Relaxed structures: Fd-3m NdMg2(111) on P-6m2 WC(10-10)

4 cells of NdMg2(111) on 15 of WC(10-10), with [1-10] along [1 -2 1 12]; the film is strained by −0.2% and −4.7% in the plane and +2.0% along its normal. The learned potential PET-MAD placed the film on the substrate, for up to three pairs of terminations. DFT then relaxed up to 6 Å on each side of the interface, with the rest of the substrate held and the rest of the film rigid, and the same atoms of each slab alone.

The interface (75 C, 48 Mg, 24 Nd and 75 W atoms), relaxed in r2SCAN+rVV10:
222
Lattice="-11.3315 -2.9049 0 -2.8329 -11.6196 0 0 0 40.32" pbc="T T F"
W -11.334 -11.62 7.3
W -8.501 -11.62 7.3
W -5.668 -11.62 7.3
W -11.334 -8.715 7.3
W -8.501 -8.715 7.3
W -5.668 -8.715 7.3
W -2.835 -8.715 7.3
W -11.334 -5.81 7.3
W -8.501 -5.81 7.3
W -5.668 -5.81 7.3
W -2.835 -5.81 7.3
W -8.501 -2.905 7.3
W -5.668 -2.905 7.3
W -2.835 -2.905 7.3
W -0.002 0 7.3
C -12.751 -13.072 8.026
C -9.918 -13.072 8.026
C -12.751 -10.168 8.026
C -9.918 -10.168 8.026
C -7.086 -10.168 8.026
C -4.253 -10.168 8.026
C -9.918 -7.263 8.026
C -7.086 -7.263 8.026
C -4.253 -7.263 8.026
C -9.918 -4.358 8.026
C -7.086 -4.358 8.026
C -4.253 -4.358 8.026
C -1.42 -4.358 8.026
C -4.253 -1.453 8.026
C -1.42 -1.453 8.026
W -11.333 -13.072 9.731
W -11.333 -10.167 9.731
W -8.5 -10.167 9.731
W -5.667 -10.167 9.731
W -2.834 -10.167 9.731
W -11.333 -7.262 9.731
W -8.5 -7.262 9.731
W -5.667 -7.262 9.731
W -2.834 -7.262 9.731
W -11.333 -4.357 9.731
W -8.5 -4.357 9.731
W -5.667 -4.357 9.731
W -2.834 -4.357 9.731
W -5.667 -1.452 9.731
W -2.834 -1.452 9.731
C -12.753 -11.62 10.587
C -9.92 -11.62 10.587
C -7.087 -11.62 10.587
C -4.254 -11.62 10.587
C -9.92 -8.715 10.587
C -7.087 -8.715 10.587
C -4.254 -8.715 10.587
C -9.92 -5.81 10.587
C -7.087 -5.81 10.587
C -4.254 -5.81 10.587
C -1.421 -5.81 10.587
C -9.92 -2.905 10.587
C -7.087 -2.905 10.587
C -4.254 -2.905 10.587
C -1.421 -2.905 10.587
W -11.332 -11.62 12.261
W -8.499 -11.62 12.261
W -5.666 -11.62 12.261
W -11.332 -8.715 12.261
W -8.499 -8.715 12.261
W -5.666 -8.715 12.261
W -2.833 -8.715 12.261
W -11.332 -5.81 12.261
W -8.499 -5.81 12.261
W -5.666 -5.81 12.261
W -2.833 -5.81 12.261
W -8.499 -2.905 12.261
W -5.666 -2.905 12.261
W -2.833 -2.905 12.261
W 0 0 12.261
C -12.748 -13.072 13.1
C -9.915 -13.072 13.1
C -12.748 -10.167 13.1
C -9.915 -10.167 13.1
C -7.082 -10.167 13.1
C -4.249 -10.167 13.1
C -9.915 -7.262 13.1
C -7.082 -7.262 13.1
C -4.249 -7.262 13.1
C -9.915 -4.357 13.1
C -7.082 -4.357 13.1
C -4.249 -4.357 13.1
C -1.416 -4.357 13.1
C -4.249 -1.452 13.1
C -1.416 -1.452 13.1
W -11.331 -13.072 14.779
W -11.329 -10.165 14.783
W -8.498 -10.164 14.772
W -5.666 -10.169 14.779
W -2.834 -10.159 14.778
W -11.329 -7.268 14.786
W -8.501 -7.263 14.784
W -5.669 -7.262 14.774
W -2.833 -7.271 14.772
W -11.333 -4.361 14.772
W -8.498 -4.356 14.781
W -5.669 -4.356 14.778
W -2.833 -4.348 14.775
W -5.662 -1.459 14.776
W -2.833 -1.457 14.787
C -12.755 -11.616 15.626
C -9.912 -11.616 15.595
C -7.068 -11.624 15.604
C -4.266 -11.622 15.614
C -12.727 -8.718 15.608
C -7.084 -8.715 15.599
C -4.25 -8.716 15.634
C -9.909 -5.81 15.622
C -7.085 -5.8 15.615
C -4.262 -5.808 15.588
C -9.908 -2.906 15.608
C -7.086 -2.912 15.624
C -4.247 -2.905 15.643
C -1.423 -2.905 15.624
C -9.917 -8.717 15.651
W -8.47 -11.602 17.246
W -2.836 -5.823 17.197
W -0.004 -0.001 17.221
W -11.321 -11.62 17.279
W -5.655 -11.621 17.337
W -8.494 -8.724 17.315
W -5.678 -8.704 17.294
W -2.83 -8.713 17.347
W -11.328 -5.786 17.266
W -8.518 -5.795 17.308
W -5.662 -5.795 17.305
W -8.52 -2.893 17.321
W -5.672 -2.901 17.317
W -11.343 -8.712 17.368
W -2.826 -2.941 17.35
C -9.935 -13.073 17.878
C -7.077 -10.155 17.948
C -7.089 -7.248 17.857
C -4.241 -7.219 18.038
C -12.776 -13.073 18.094
C -9.905 -10.26 18.103
C -12.755 -10.165 18.117
C -4.302 -10.161 18.14
C -4.204 -4.39 18.08
C -1.38 -4.354 18.064
C -4.302 -1.445 18.148
C -9.873 -7.254 18.183
C -7.078 -4.379 18.181
C -9.961 -4.335 18.151
C -1.398 -1.46 18.16
Nd -9.175 -12.565 20.033
Nd -3.076 -11.383 19.995
Mg -9.986 -9.123 20.011
Mg -4.341 -8.35 19.954
Nd -2.505 -5.707 19.958
Mg -8.574 -3.926 19.987
Mg -2.918 -1.813 19.985
Nd -7.402 -7.004 20.131
Nd -11.196 -6.157 20.186
Nd -12.243 -11.691 20.312
Nd -5.406 -4.134 20.331
Nd -6.797 -10.316 20.351
Mg -11.691 -8.803 22.646
Mg -3.796 -9.551 22.707
Mg -2.481 -3.708 22.684
Mg -9.574 -10.955 22.845
Mg -8.851 -8.128 22.826
Mg -8.154 -5.197 22.763
Mg -7.468 -2.289 22.766
Mg -4.577 -1.551 22.784
Mg -1.757 -0.829 22.782
Mg -5.922 -7.432 22.873
Mg -3.178 -6.667 22.919
Mg -10.221 -3.044 22.892
Nd -10.967 -5.914 24.631
Nd -5.284 -4.463 24.623
Nd -12.352 -11.692 24.681
Nd -6.683 -10.248 24.662
Mg -9.049 -12.659 25.305
Mg -3.384 -11.206 25.305
Mg -7.633 -6.849 25.305
Mg -1.967 -5.396 25.305
Nd -10.021 -9.328 25.886
Nd -4.355 -7.875 25.886
Nd -8.605 -3.518 25.886
Nd -2.939 -2.065 25.886
Mg -13.534 -12.902 27.853
Mg -10.703 -12.174 27.853
Mg -7.868 -11.45 27.853
Mg -5.037 -10.721 27.853
Mg -12.828 -9.995 27.851
Mg -7.162 -8.542 27.851
Mg -12.117 -7.092 27.853
Mg -9.286 -6.364 27.853
Mg -6.452 -5.64 27.853
Mg -3.62 -4.911 27.853
Mg -11.411 -4.185 27.851
Mg -5.746 -2.732 27.851
Nd -9.979 -9.228 29.861
Nd -4.313 -7.775 29.861
Nd -8.563 -3.418 29.861
Nd -2.897 -1.965 29.861
Mg -12.373 -11.714 30.388
Mg -6.707 -10.262 30.388
Mg -10.956 -5.905 30.388
Mg -5.29 -4.452 30.388
Nd -9.103 -12.738 31.007
Nd -3.437 -11.286 31.007
Nd -7.687 -6.928 31.007
Nd -2.021 -5.476 31.007
Mg -11.935 -13.424 32.931
Mg -6.269 -11.971 32.931
Mg -11.21 -10.542 32.9
Mg -8.368 -9.816 32.914
Mg -5.545 -9.09 32.9
Mg -2.702 -8.363 32.914
Mg -10.519 -7.614 32.931
Mg -4.853 -6.161 32.931
Mg -9.794 -4.733 32.9
Mg -6.951 -4.006 32.914
Mg -4.128 -3.28 32.9
Mg -1.286 -2.553 32.914

The strained slab of Fd-3m NdMg2(111) alone (48 Mg and 24 Nd atoms), relaxed in r2SCAN+rVV10:
72
Lattice="-11.3315 -2.9049 0 -2.8329 -11.6196 0 0 0 26.88" pbc="T T F"
Nd -9.105 -12.785 6.892
Nd -3.441 -11.318 6.894
Nd -7.692 -6.965 6.894
Nd -2.03 -5.528 6.891
Mg -10.065 -9.425 7.219
Mg -4.399 -7.973 7.223
Mg -8.646 -3.615 7.22
Mg -2.979 -2.162 7.219
Nd -12.43 -11.854 8.009
Nd -6.764 -10.405 8.016
Nd -11.008 -6.044 8.014
Nd -5.347 -4.588 8.011
Mg -9.579 -11.1 9.855
Mg -3.913 -9.647 9.856
Mg -11.708 -8.915 9.854
Mg -8.875 -8.191 9.857
Mg -6.042 -7.46 9.856
Mg -3.209 -6.739 9.858
Mg -8.162 -5.289 9.857
Mg -2.495 -3.837 9.854
Mg -10.29 -3.102 9.856
Mg -7.458 -2.381 9.858
Mg -4.625 -1.653 9.856
Mg -1.791 -0.93 9.857
Nd -12.39 -11.761 11.831
Nd -6.723 -10.307 11.83
Nd -10.974 -5.951 11.83
Nd -5.307 -4.499 11.831
Mg -9.106 -12.775 12.404
Mg -3.44 -11.323 12.404
Mg -7.689 -6.965 12.404
Mg -2.024 -5.513 12.404
Nd -10.078 -9.444 12.986
Nd -4.412 -7.992 12.986
Nd -8.661 -3.634 12.986
Nd -2.996 -2.182 12.986
Mg -13.59 -13.019 14.952
Mg -10.759 -12.29 14.953
Mg -7.924 -11.566 14.952
Mg -5.094 -10.838 14.953
Mg -12.884 -10.111 14.951
Mg -7.219 -8.659 14.951
Mg -12.174 -7.209 14.952
Mg -9.343 -6.48 14.953
Mg -6.508 -5.756 14.952
Mg -3.677 -5.028 14.953
Mg -11.468 -4.301 14.951
Mg -5.802 -2.849 14.951
Nd -10.036 -9.344 16.961
Nd -4.37 -7.892 16.961
Nd -8.619 -3.534 16.961
Nd -2.954 -2.082 16.961
Mg -12.429 -11.831 17.488
Mg -6.763 -10.379 17.488
Mg -11.013 -6.021 17.488
Mg -5.347 -4.569 17.488
Nd -9.16 -12.854 18.106
Nd -3.494 -11.402 18.106
Nd -7.743 -7.045 18.106
Nd -2.078 -5.592 18.106
Mg -11.992 -13.54 20.03
Mg -6.326 -12.087 20.03
Mg -11.267 -10.659 20
Mg -8.425 -9.932 20.014
Mg -5.601 -9.206 20
Mg -2.759 -8.479 20.014
Mg -10.575 -7.73 20.03
Mg -4.909 -6.278 20.03
Mg -9.851 -4.849 20
Mg -7.008 -4.122 20.014
Mg -4.185 -3.397 20
Mg -1.342 -2.67 20.014

The interface (75 C, 48 Mg, 24 Nd and 75 W atoms), relaxed in r2SCAN+rVV10:
222
Lattice="-11.3315 -2.9049 0 -2.8329 -11.6196 0 0 0 40.32" pbc="T T F"
W -11.334 -11.62 7.313
W -8.501 -11.62 7.313
W -5.668 -11.62 7.313
W -11.334 -8.715 7.313
W -8.501 -8.715 7.313
W -5.668 -8.715 7.313
W -2.835 -8.715 7.313
W -11.334 -5.81 7.313
W -8.501 -5.81 7.313
W -5.668 -5.81 7.313
W -2.835 -5.81 7.313
W -8.501 -2.905 7.313
W -5.668 -2.905 7.313
W -2.835 -2.905 7.313
W -0.002 0 7.313
C -12.751 -13.072 8.04
C -9.918 -13.072 8.04
C -12.751 -10.168 8.04
C -9.918 -10.168 8.04
C -7.086 -10.168 8.04
C -4.253 -10.168 8.04
C -9.918 -7.263 8.04
C -7.086 -7.263 8.04
C -4.253 -7.263 8.04
C -9.918 -4.358 8.04
C -7.086 -4.358 8.04
C -4.253 -4.358 8.04
C -1.42 -4.358 8.04
C -4.253 -1.453 8.04
C -1.42 -1.453 8.04
W -11.333 -13.072 9.744
W -11.333 -10.167 9.744
W -8.5 -10.167 9.744
W -5.667 -10.167 9.744
W -2.834 -10.167 9.744
W -11.333 -7.262 9.744
W -8.5 -7.262 9.744
W -5.667 -7.262 9.744
W -2.834 -7.262 9.744
W -11.333 -4.357 9.744
W -8.5 -4.357 9.744
W -5.667 -4.357 9.744
W -2.834 -4.357 9.744
W -5.667 -1.452 9.744
W -2.834 -1.452 9.744
C -12.753 -11.62 10.6
C -9.92 -11.62 10.6
C -7.087 -11.62 10.6
C -4.254 -11.62 10.6
C -9.92 -8.715 10.6
C -7.087 -8.715 10.6
C -4.254 -8.715 10.6
C -9.92 -5.81 10.6
C -7.087 -5.81 10.6
C -4.254 -5.81 10.6
C -1.421 -5.81 10.6
C -9.92 -2.905 10.6
C -7.087 -2.905 10.6
C -4.254 -2.905 10.6
C -1.421 -2.905 10.6
W -11.332 -11.62 12.274
W -8.499 -11.62 12.274
W -5.666 -11.62 12.274
W -11.332 -8.715 12.274
W -8.499 -8.715 12.274
W -5.666 -8.715 12.274
W -2.833 -8.715 12.274
W -11.332 -5.81 12.274
W -8.499 -5.81 12.274
W -5.666 -5.81 12.274
W -2.833 -5.81 12.274
W -8.499 -2.905 12.274
W -5.666 -2.905 12.274
W -2.833 -2.905 12.274
W 0 0 12.274
C -12.748 -13.072 13.113
C -9.915 -13.072 13.113
C -12.748 -10.167 13.113
C -9.915 -10.167 13.113
C -7.082 -10.167 13.113
C -4.249 -10.167 13.113
C -9.915 -7.262 13.113
C -7.082 -7.262 13.113
C -4.249 -7.262 13.113
C -9.915 -4.357 13.113
C -7.082 -4.357 13.113
C -4.249 -4.357 13.113
C -1.416 -4.357 13.113
C -4.249 -1.452 13.113
C -1.416 -1.452 13.113
W -11.332 -13.069 14.779
W -8.496 -13.068 14.79
W -11.328 -10.158 14.797
W -8.496 -10.166 14.803
W -5.668 -10.176 14.804
W -2.837 -10.171 14.787
W -11.331 -7.264 14.806
W -8.501 -7.268 14.793
W -5.669 -7.267 14.781
W -2.831 -7.258 14.782
W -11.335 -4.358 14.797
W -8.502 -4.357 14.781
W -5.666 -4.355 14.776
W -2.83 -4.355 14.794
W -2.832 -1.452 14.809
C -12.746 -11.612 15.612
C -9.911 -11.614 15.621
C -12.736 -8.71 15.649
C -7.083 -8.716 15.644
C -4.256 -8.72 15.615
C -9.915 -5.812 15.628
C -7.088 -5.813 15.599
C -4.251 -5.814 15.603
C -9.915 -2.899 15.617
C -7.088 -2.899 15.602
C -4.247 -2.905 15.632
C -1.416 -2.903 15.647
C -7.076 -11.622 15.662
C -4.26 -11.621 15.658
C -9.913 -8.713 15.66
W -14.147 -14.513 17.301
W -11.336 -11.631 17.275
W -8.501 -11.63 17.326
W -8.496 -8.707 17.344
W -5.65 -8.691 17.312
W -2.834 -8.693 17.26
W -11.324 -5.812 17.324
W -8.493 -5.795 17.287
W -5.671 -5.801 17.26
W -2.86 -5.816 17.288
W -8.505 -2.894 17.297
W -5.683 -2.906 17.282
W -2.844 -2.909 17.331
W -5.667 -11.626 17.386
W -11.331 -8.708 17.37
C -9.937 -13.071 17.944
C -7.088 -4.345 17.907
C -12.775 -13.038 18.029
C -4.241 -7.261 18.018
C -4.271 -4.409 18.02
C -9.902 -4.343 17.977
C -12.743 -10.166 18.112
C -9.915 -10.196 18.086
C -7.082 -10.154 18.119
C -4.23 -10.17 18.127
C -9.87 -7.229 18.123
C -7.015 -7.233 18.056
C -1.431 -4.356 18.108
C -4.282 -1.501 18.123
C -1.385 -1.465 18.128
Mg -11.296 -10.732 19.928
Mg -8.533 -10.21 19.922
Mg -5.705 -9.795 19.902
Mg -2.677 -9.189 19.903
Mg -8.137 -7.292 19.906
Mg -1.874 -5.759 19.888
Mg -4.273 -3.411 19.934
Mg -1.493 -2.976 19.936
Mg -9.29 -13.026 19.99
Mg -3.801 -11.8 19.96
Mg -10.02 -5.165 19.984
Mg -7.26 -4.344 20.026
Nd -4.931 -6.676 20.397
Nd -6.543 -12.414 21.849
Nd -12.132 -13.891 21.857
Nd -10.648 -7.947 21.893
Mg -13.111 -10.444 22.323
Mg -7.311 -8.936 22.346
Mg -11.679 -4.659 22.428
Mg -5.978 -3.23 22.396
Nd -4.093 -9.945 22.941
Nd -2.72 -4.251 22.946
Nd -9.802 -11.374 22.973
Nd -8.288 -5.644 22.963
Mg -12.595 -12.131 24.904
Mg -6.929 -10.678 24.904
Mg -11.885 -9.228 24.906
Mg -9.054 -8.5 24.906
Mg -6.219 -7.776 24.906
Mg -3.388 -7.047 24.906
Mg -11.179 -6.321 24.904
Mg -5.513 -4.869 24.904
Mg -10.468 -3.419 24.906
Mg -7.637 -2.69 24.906
Mg -4.802 -1.966 24.906
Mg -1.972 -1.238 24.906
Nd -9.732 -11.349 26.872
Nd -4.066 -9.896 26.872
Nd -8.315 -5.539 26.872
Nd -2.649 -4.086 26.872
Mg -12.122 -13.826 27.451
Mg -6.456 -12.374 27.451
Mg -10.705 -8.017 27.451
Mg -5.04 -6.564 27.451
Nd -13.094 -10.495 28.033
Nd -7.428 -9.043 28.033
Nd -11.677 -4.686 28.033
Nd -6.011 -3.233 28.033
Mg -13.787 -13.368 30.022
Mg -10.953 -12.649 30.026
Mg -8.121 -11.916 30.022
Mg -5.287 -11.196 30.026
Mg -10.247 -9.739 30.011
Mg -4.581 -8.287 30.011
Mg -12.37 -7.558 30.022
Mg -9.537 -6.839 30.026
Mg -6.705 -6.106 30.022
Mg -3.871 -5.386 30.026
Mg -8.83 -3.929 30.011
Mg -3.165 -2.477 30.011
Nd -13.068 -10.418 31.972
Nd -7.403 -8.965 31.972
Nd -11.652 -4.608 31.972
Nd -5.986 -3.155 31.972
Mg -9.806 -11.479 32.676
Mg -4.14 -10.026 32.676
Mg -8.39 -5.669 32.676
Mg -2.724 -4.216 32.676
Nd -12.191 -13.989 33.005
Nd -6.525 -12.537 33.005
Nd -10.774 -8.179 33.005
Nd -5.109 -6.727 33.005

The strained slab of Fd-3m NdMg2(111) alone (48 Mg and 24 Nd atoms), relaxed in r2SCAN+rVV10:
72
Lattice="-11.3315 -2.9049 0 -2.8329 -11.6196 0 0 0 26.88" pbc="T T F"
Mg -9.296 -13.13 6.873
Mg -3.63 -11.676 6.873
Mg -11.446 -10.919 6.889
Mg -8.591 -10.191 6.893
Mg -5.781 -9.467 6.889
Mg -2.925 -8.738 6.892
Mg -7.879 -7.319 6.874
Mg -2.212 -5.866 6.873
Mg -10.032 -5.112 6.889
Mg -7.177 -4.38 6.892
Mg -4.366 -3.66 6.889
Mg -1.512 -2.926 6.893
Nd -12.134 -13.834 8.858
Nd -6.468 -12.382 8.858
Nd -10.719 -8.024 8.859
Nd -5.053 -6.573 8.858
Mg -13.082 -10.445 9.409
Mg -7.416 -8.993 9.409
Mg -11.666 -4.634 9.409
Mg -6 -3.182 9.409
Nd -9.781 -11.434 9.906
Nd -4.115 -9.981 9.906
Nd -8.362 -5.624 9.905
Nd -2.696 -4.171 9.905
Mg -12.602 -12.124 11.933
Mg -6.936 -10.672 11.933
Mg -11.892 -9.222 11.934
Mg -9.061 -8.493 11.935
Mg -6.226 -7.77 11.934
Mg -3.395 -7.041 11.935
Mg -11.186 -6.315 11.933
Mg -5.52 -4.862 11.933
Mg -10.475 -3.412 11.934
Mg -7.644 -2.684 11.935
Mg -4.809 -1.96 11.934
Mg -1.978 -1.231 11.935
Nd -9.739 -11.342 13.9
Nd -4.073 -9.89 13.9
Nd -8.322 -5.532 13.9
Nd -2.656 -4.08 13.9
Mg -12.129 -13.82 14.48
Mg -6.463 -12.368 14.48
Mg -10.712 -8.01 14.48
Mg -5.047 -6.558 14.48
Nd -13.101 -10.489 15.061
Nd -7.435 -9.036 15.061
Nd -11.684 -4.679 15.061
Nd -6.018 -3.227 15.061
Mg -10.254 -9.733 17.04
Mg -4.588 -8.28 17.04
Mg -8.837 -3.923 17.04
Mg -3.172 -2.471 17.04
Mg -13.794 -13.362 17.05
Mg -10.96 -12.642 17.055
Mg -8.128 -11.909 17.05
Mg -5.294 -11.19 17.055
Mg -12.377 -7.552 17.05
Mg -9.544 -6.832 17.055
Mg -6.712 -6.099 17.05
Mg -3.878 -5.38 17.055
Nd -13.075 -10.411 19
Nd -7.41 -8.959 19
Nd -11.659 -4.601 19
Nd -5.993 -3.149 19
Mg -9.813 -11.472 19.704
Mg -4.147 -10.02 19.704
Mg -8.397 -5.662 19.704
Mg -2.731 -4.21 19.704
Nd -12.198 -13.983 20.034
Nd -6.532 -12.53 20.034
Nd -10.781 -8.173 20.034
Nd -5.116 -6.721 20.034
